Crystal record: Zr5GaSn2 (I4/mcm)

The starting structure is a guess, made by putting other elements into another crystal's structure, and relaxing or resizing it with learned potentials.

How was it computed?
Structure relaxed by r2SCAN in our DFT code. Also run on that structure: the hybrid HSE06 (our DFT code). Relaxed separately: PBEsol (our DFT code).

Computing times, on virtual CPUs of a shared AMD EPYC server
Method | k-points | One run
r2SCAN (our DFT code) | 6×6×6 | 2.2 min on 1 CPU
r2SCAN (VASP) | 6×6×6 | not given
PBEsol (our DFT code) | 6×6×6 | 87 s on 2 CPUs
r2SCAN+SOC (our DFT code) | 6×6×6 | 86 s on 4 CPUs
HSE06 (our DFT code) | 6×6×6 | 52 s on 16 CPUs
One run is the wall time to compute the 16-atom cell from scratch, at fixed geometry with those k-points, plus any analysis of its bands, orbitals and charges, which differs between methods.

HSE06 tends to make a metal's bands too wide and its moments too large, so a GGA is often nearer to measurement. The density of states is a broadened average over interpolated bands, and can be 20% or more from the value at the Fermi level itself.

Where are the atoms?
The crystal is tetragonal (I4/mcm). Its primitive cell in POSCAR format:
Zr5GaSn2
1.0
-5.5963 5.5963 2.761
5.5963 -5.5963 2.761
5.5963 5.5963 -2.761
Ga Zr Sn
2 10 4
Direct
0.75 0.75 0
0.25 0.25 0
0.25 0.75 0.5
0.75 0.25 0.5
0.7133 0.5762 0.2896
0.2867 0.4238 0.7104
0.5762 0.2867 0.8629
0.4238 0.7133 0.1371
0.7867 0.0762 0.8629
0.2133 0.9238 0.1371
0.9238 0.7867 0.7104
0.0762 0.2133 0.2896
0.1642 0.6642 0.8283
0.8358 0.3358 0.1717
0.6642 0.8358 0.5
0.3358 0.1642 0.5

What does the calculation predict?
Property | Method and value
Formation energy (eV/atom) | r2SCAN gives −0.649, PBEsol gives −0.645
Volume per atom (Å³) | r2SCAN gives 21.62, PBEsol gives 20.93
Bulk modulus (GPa) | PBEsol gives 118
Density of states within 0.4 eV of E_F (states/eV per atom) | r2SCAN gives 0.88, HSE06 gives 0.72, PBEsol gives 0.95

It has no band gap in r2SCAN, and the states at the Fermi level are mainly Zr d. It has none in HSE06 either.

What is known of its stability?
At 0 K, PBEsol finds no imaginary vibration at the zone centre.